Relaxed structures from a DFT study of an interstitial N2 molecule in amorphous In-Ga-Zn oxide (In:Ga:Zn = 1:3:2)

They can include metastable forms and reference structures, such as a clean host or a free molecule. Learned potentials proposed many of the starting structures, and made any amorphous part.

A periodic cell (Ga36In12N2O96Zn24), relaxed in r2SCAN:
170
Lattice="12.8426 0 0 0 12.8426 0 0 0 12.8426" pbc="T T T"
In 2.217 3.13 0.141
O 8.336 11.777 0.05
O 7.066 1.356 0.298
Ga 5.954 2.856 0.314
O 4.023 8.629 0.262
Ga 10.136 12.096 0.265
Zn 10.194 7.738 0.423
O 6.362 9.898 0.398
In 8.861 2.574 0.476
In 3.539 6.496 0.452
Zn 12.065 2.884 0.648
Zn 0.179 5.957 0.624
O 7.304 4.074 0.652
O 0.709 12.125 0.679
O 10.431 3.809 0.916
O 2.248 1.302 1.228
O 1.678 7.013 1.204
In 4.403 10.521 1.239
O 4.418 3.005 1.266
O 0.706 4.119 1.337
O 9.726 9.394 1.297
Ga 7.137 12.62 1.296
In 7.286 6.082 1.359
O 11.33 6.51 1.38
Zn 1.079 8.732 1.531
Zn 7.8 9.518 1.696
O 5.326 12.493 1.861
Zn 4.09 1.191 2.021
O 10.778 12.004 1.96
Ga 10.493 5.111 2.227
O 4.23 5.801 2.286
O 6.924 7.848 2.308
Ga 1.012 11.37 2.34
O 8.93 1.509 2.437
O 12.673 9.925 2.427
O 2.504 10.269 2.367
Ga 10.871 10.163 2.456
O 7.745 11.472 2.643
Zn 1.03 1.651 2.716
O 11.912 1.943 2.675
O 8.779 5.475 2.751
Ga 10.583 0.741 2.927
Zn 5.071 4.049 2.904
Zn 0.603 4.811 3.155
O 5.018 9.823 3.229
O 6.303 2.455 3.325
O 1.131 12.693 3.582
Zn 5.981 11.453 3.651
O 3.468 1.728 3.844
O 11.492 4.699 3.78
Ga 3.248 6.153 3.778
Zn 5.753 7.984 3.769
Ga 8.06 2.2 3.93
O 1.433 6.351 3.925
O 1.097 3.123 4.068
O 10.193 10.124 4.138
O 6.3 5.253 4.203
In 3.294 9.787 4.44
Zn 8.892 11.594 4.354
Zn 12.015 2.918 4.538
O 3.741 4.482 4.538
Ga 8.124 5.191 4.479
O 10.2 0.23 4.618
Ga 2.582 0.165 4.68
O 3.915 7.623 4.702
O 4.4 12.3 4.653
In 5.41 1.308 4.873
O 8.889 3.544 4.886
O 11.765 7.544 4.895
Ga 0.746 7.571 5.142
O 1.349 9.308 5.108
Ga 2.629 3.076 5.167
Zn 10.956 5.831 5.331
O 6.853 8.432 5.338
O 7.177 11.456 5.273
Ga 10.833 9.017 5.425
O 7.51 1.352 5.517
O 9.066 6.396 5.516
Ga 5.382 4.613 5.725
O 2.392 11.484 5.843
O 2.273 1.365 6.058
O 4.886 2.849 6.211
Ga 6.432 9.995 6.159
O 4.598 10.055 6.208
Zn 11.107 0.294 6.332
Ga 8.181 7.752 6.38
Ga 0.768 10.687 6.416
O 12.024 2.234 6.454
O 9.429 9.078 6.629
O 1.459 6.957 6.729
Zn 3.449 7.234 6.651
O 11.968 9.742 6.68
Ga 4.092 11.773 6.726
Zn 8.112 3.009 6.779
O 1.836 3.75 6.828
O 6.999 4.62 6.777
O 11.941 5.122 6.857
O 5.352 0.276 6.971
O 4.509 5.636 7.013
O 12.743 12.303 7.016
In 7.581 12.683 7.128
Ga 1.049 2.072 7.226
O 9.618 12.314 7.3
Ga 11.352 3.565 7.662
Zn 10.25 10.582 7.711
Ga 5.314 1.931 7.816
Ga 0.572 5.761 7.848
O 7.05 10.641 7.766
O 7.256 7.634 8.006
O 9.573 3.428 8.078
Zn 3.306 4.416 8.071
O 7.139 1.82 8.22
N 9.758 6.477 8.216
O 1.228 10.122 8.218
In 6.345 5.791 8.327
O 3.783 8.247 8.262
Zn 12.585 8.842 8.423
O 3.642 11.563 8.509
N 10.036 7.481 8.555
Ga 2.974 9.854 8.677
O 1.071 1.381 8.914
O 4.149 2.853 8.867
O 12.55 7.04 9.015
O 1.886 5.264 9.059
In 0.111 12.233 9.095
O 12.272 3.711 9.216
In 7.023 9.3 9.319
O 11.471 10.303 9.294
O 4.784 5.773 9.688
Ga 9.148 4.057 9.757
O 11.514 0.902 9.878
Ga 4.228 7.552 9.921
O 7.586 5.128 9.998
O 8.528 0.01 10.245
O 5.345 0.721 10.173
Zn 7.167 1.47 10.195
Ga 12.826 2.266 10.186
O 3.53 9.75 10.42
O 8.766 9.867 10.469
O 6.3 10.89 10.536
In 4.426 11.704 10.538
Ga 4.274 2.162 10.557
O 10.195 5.347 10.593
Ga 11.687 6.455 10.559
O 5.9 8.1 10.605
Ga 9.951 1.056 10.74
Ga 1.878 5.692 10.809
Ga 10.559 9.659 10.767
O 8.855 2.608 10.887
O 1.057 12.043 10.948
O 2.837 7.247 11.101
Zn 5.76 5.115 11.218
Zn 8.61 6.279 11.214
Ga 7.894 11.386 11.159
O 5.6 3.188 11.373
O 10.899 7.966 11.361
O 2.861 1.645 11.535
O 0.204 5.772 11.545
Zn 2.496 9.072 11.85
O 0.322 2.443 11.973
O 11.122 11.004 11.984
O 2.948 4.799 12.051
Ga 0.142 11.003 12.17
Ga 2.112 0.143 12.466
Ga 5.815 8.339 12.46
O 0.761 9.346 12.481
O 3.552 11.781 12.486
O 10.271 1.029 12.598
O 5.657 6.415 12.711
O 8.366 7.183 12.76

A periodic cell (Ga36In12N2O96Zn24), relaxed in HSE06:
170
Lattice="12.8426 0 0 0 12.8426 0 0 0 12.8426" pbc="T T T"
O 8.312 11.765 0.034
In 2.196 3.132 0.122
O 7.072 1.362 0.337
Ga 5.96 2.86 0.324
O 4.002 8.625 0.259
Ga 10.108 12.088 0.266
Zn 10.205 7.74 0.429
O 6.336 9.881 0.407
In 8.856 2.57 0.51
In 3.534 6.493 0.469
Zn 0.183 5.96 0.614
Zn 12.066 2.896 0.657
O 7.307 4.077 0.66
O 0.726 12.127 0.676
O 10.423 3.803 0.923
O 2.246 1.32 1.212
O 1.675 7.024 1.187
In 4.386 10.512 1.237
O 4.431 3.006 1.276
O 0.705 4.124 1.336
In 7.299 6.088 1.347
O 9.731 9.398 1.297
Ga 7.1 12.592 1.271
O 11.331 6.498 1.38
Zn 1.089 8.75 1.517
Zn 7.797 9.501 1.685
O 5.301 12.476 1.841
Zn 4.084 1.202 2.02
O 10.756 12.007 1.955
Ga 10.49 5.108 2.227
O 4.22 5.804 2.294
O 6.939 7.831 2.321
Ga 1.019 11.37 2.334
O 12.671 9.94 2.421
O 2.502 10.262 2.365
O 8.956 1.545 2.466
Ga 10.872 10.17 2.453
O 7.727 11.48 2.629
Zn 1.043 1.651 2.72
O 11.924 1.931 2.684
O 8.776 5.471 2.748
Ga 10.587 0.741 2.93
Zn 5.06 4.045 2.917
Zn 0.6 4.815 3.159
O 5 9.82 3.227
O 6.3 2.445 3.338
Zn 5.971 11.446 3.644
O 1.159 12.69 3.57
O 3.467 1.73 3.848
O 11.486 4.7 3.78
Ga 3.254 6.149 3.792
Zn 5.761 7.993 3.773
Ga 8.05 2.204 3.94
O 1.442 6.358 3.917
O 1.103 3.13 4.066
O 10.19 10.106 4.128
O 6.299 5.241 4.227
Zn 8.891 11.586 4.333
In 3.294 9.774 4.444
Zn 12.026 2.92 4.534
O 3.74 4.481 4.549
Ga 8.122 5.194 4.471
O 10.216 0.206 4.611
Ga 2.592 0.164 4.68
O 3.915 7.62 4.709
O 4.41 12.318 4.654
In 5.409 1.314 4.877
O 8.866 3.549 4.896
O 11.778 7.548 4.91
Ga 0.759 7.572 5.139
O 1.362 9.307 5.114
Ga 2.627 3.071 5.166
Zn 10.959 5.84 5.333
O 6.858 8.436 5.348
O 7.18 11.448 5.264
Ga 10.845 9.024 5.423
O 7.505 1.343 5.515
O 9.057 6.39 5.519
Ga 5.382 4.61 5.743
O 2.401 11.485 5.84
O 2.261 1.359 6.048
O 4.889 2.843 6.21
Ga 6.432 9.999 6.156
O 4.602 10.066 6.192
Zn 11.104 0.287 6.334
Ga 8.188 7.755 6.378
Ga 0.781 10.691 6.428
O 12.025 2.238 6.456
O 9.447 9.065 6.629
O 1.464 6.946 6.721
Zn 3.454 7.223 6.662
O 11.974 9.758 6.67
Ga 4.097 11.774 6.724
Zn 8.115 3.015 6.788
O 1.847 3.729 6.827
O 6.981 4.605 6.811
O 11.949 5.122 6.859
O 5.352 0.274 6.973
O 4.508 5.625 7.028
O 12.742 12.297 7.037
In 7.58 12.676 7.103
Ga 1.045 2.065 7.219
O 9.607 12.312 7.296
Ga 11.357 3.57 7.661
Zn 10.247 10.583 7.71
Ga 5.322 1.931 7.806
O 7.054 10.635 7.759
Ga 0.567 5.779 7.853
O 7.262 7.631 8.006
O 9.581 3.437 8.082
Zn 3.297 4.393 8.075
O 7.139 1.798 8.21
N 9.762 6.471 8.211
O 1.242 10.113 8.21
In 6.353 5.795 8.335
O 3.796 8.257 8.261
Zn 12.585 8.861 8.421
O 3.663 11.555 8.508
N 10.007 7.471 8.566
Ga 2.981 9.857 8.678
O 1.054 1.386 8.908
O 4.168 2.836 8.875
O 12.538 7.052 9.005
O 1.879 5.264 9.057
In 0.098 12.256 9.104
O 12.271 3.707 9.211
In 7.024 9.298 9.309
O 11.466 10.307 9.296
O 4.805 5.782 9.689
Ga 9.152 4.056 9.761
O 11.513 0.908 9.899
Ga 4.233 7.549 9.911
O 7.596 5.133 9.999
O 5.355 0.71 10.223
Zn 7.18 1.449 10.173
Ga 12.822 2.274 10.184
O 8.545 0.005 10.252
O 3.521 9.762 10.419
O 8.768 9.864 10.448
O 6.307 10.882 10.523
In 4.438 11.692 10.538
Ga 4.285 2.153 10.568
O 10.209 5.347 10.579
Ga 11.688 6.467 10.552
O 5.891 8.117 10.598
Ga 9.95 1.065 10.755
Ga 1.879 5.698 10.805
Ga 10.558 9.664 10.767
O 8.855 2.607 10.878
O 1.036 12.055 10.945
O 2.843 7.245 11.082
Ga 7.901 11.379 11.137
Zn 5.767 5.118 11.221
Zn 8.635 6.28 11.207
O 5.58 3.197 11.396
O 10.896 7.972 11.354
O 2.854 1.652 11.528
O 0.207 5.795 11.532
Zn 2.483 9.057 11.833
O 0.313 2.469 11.966
O 11.112 11.009 11.986
O 2.925 4.813 12.07
Ga 0.133 11.02 12.173
Ga 5.781 8.343 12.446
Ga 2.123 0.145 12.46
O 0.758 9.368 12.474
O 3.554 11.781 12.473
O 10.24 1.022 12.609
O 5.652 6.428 12.715
O 8.389 7.16 12.765
